Relaxed surfaces of Mo2C2TiIn2 (P3m1)

Miller indices refer to the conventional cell with roughly a = 3.0 Å, c = 12.6 Å. A slab's termination, or an adsorbate's site, needn't be the most stable one. Unless it was free, the lattice is the bulk crystal's, which may come from another functional.

A (0001) slab (2 C, 2 In, 2 Mo and 1 Ti atoms), relaxed in r2SCAN with the first 4 atoms held:
7
Lattice="3.1219 0 0 -1.561 2.7037 0 0 0 24.1534" pbc="T T F"
In 0 0 5.995
Mo 0 1.802 8.425
C 1.561 0.901 9.517
Mo 0 0 10.81
C 1.561 0.901 12.147
Ti 0 1.802 13.156
In 0 0 15.611

A (0001) slab with H added as an adsorbate (6 C, 1 H, 6 In, 6 Mo and 3 Ti atoms), relaxed in r2SCAN with the first 15 atoms held:
22
Lattice="0 5.4073 0 -4.6829 2.7037 0 0 0 24.1534" pbc="T T F"
In 0 0 6.03
In -1.561 2.704 6.03
In -3.122 5.407 6.03
Ti -3.122 1.802 8.489
Ti 0 1.802 8.489
Ti -1.561 4.506 8.489
C -1.561 0.901 9.49
C -3.122 3.605 9.49
C 0 3.605 9.49
Mo 0 0 10.844
Mo -1.561 2.704 10.844
Mo -3.122 5.407 10.844
C -1.561 0.901 12.136
C -3.122 3.605 12.136
C 0 3.605 12.136
Mo -3.111 1.796 13.23
Mo 0 1.815 13.23
Mo -1.572 4.5 13.23
In 0 0 15.583
In -1.561 2.704 15.604
In -3.122 5.407 15.604
H 0 0 17.302

A (0001) slab with H added as an adsorbate (6 C, 1 H, 6 In, 6 Mo and 3 Ti atoms), relaxed in r2SCAN with the first 12 atoms held:
22
Lattice="0 5.4073 0 -4.6829 2.7037 0 0 0 24.1534" pbc="T T F"
In 0 0 5.995
In -1.561 2.704 5.995
In -3.122 5.407 5.995
Mo -3.122 1.802 8.425
Mo 0 1.802 8.425
Mo -1.561 4.506 8.425
C -1.561 0.901 9.517
C -3.122 3.605 9.517
C 0 3.605 9.517
Mo 0 0 10.81
Mo -1.561 2.704 10.81
Mo -3.122 5.407 10.81
C -1.572 0.907 12.149
C -3.111 3.611 12.149
C 0 3.593 12.149
Ti -3.132 1.808 13.159
Ti 0 1.791 13.159
Ti -1.551 4.512 13.159
In -1.561 2.704 15.512
In -3.122 5.407 15.512
In 0 0 15.697
H 0 0 17.425

A (0001) slab (6 C, 6 In, 6 Mo and 3 Ti atoms), relaxed in HSE06+D4 with the first 15 atoms held:
21
Lattice="0 5.4073 0 -4.6829 2.7037 0 0 0 24.1534" pbc="T T F"
In 0 0 6.03
In -1.561 2.704 6.03
In -3.122 5.407 6.03
Ti -3.122 1.802 8.489
Ti 0 1.802 8.489
Ti -1.561 4.506 8.489
C -1.561 0.901 9.49
C -3.122 3.605 9.49
C 0 3.605 9.49
Mo 0 0 10.844
Mo -1.561 2.704 10.844
Mo -3.122 5.407 10.844
C -1.561 0.901 12.136
C -3.122 3.605 12.136
C 0 3.605 12.136
Mo -3.122 1.802 13.18
Mo 0 1.802 13.18
Mo -1.561 4.506 13.18
In 0 0 15.577
In -1.561 2.704 15.577
In -3.122 5.407 15.577

A (0001) slab with H added as an adsorbate (6 C, 1 H, 6 In, 6 Mo and 3 Ti atoms), relaxed in HSE06+D4 with the first 15 atoms held:
22
Lattice="0 5.4073 0 -4.6829 2.7037 0 0 0 24.1534" pbc="T T F"
In 0 0 6.03
In -1.561 2.704 6.03
In -3.122 5.407 6.03
Ti -3.122 1.802 8.489
Ti 0 1.802 8.489
Ti -1.561 4.506 8.489
C -1.561 0.901 9.49
C -3.122 3.605 9.49
C 0 3.605 9.49
Mo 0 0 10.844
Mo -1.561 2.704 10.844
Mo -3.122 5.407 10.844
C -1.561 0.901 12.136
C -3.122 3.605 12.136
C 0 3.605 12.136
Mo -3.108 1.794 13.192
Mo 0 1.819 13.192
Mo -1.575 4.498 13.192
In 0 0 15.507
In -1.561 2.704 15.523
In -3.122 5.407 15.523
H 0 0 17.229
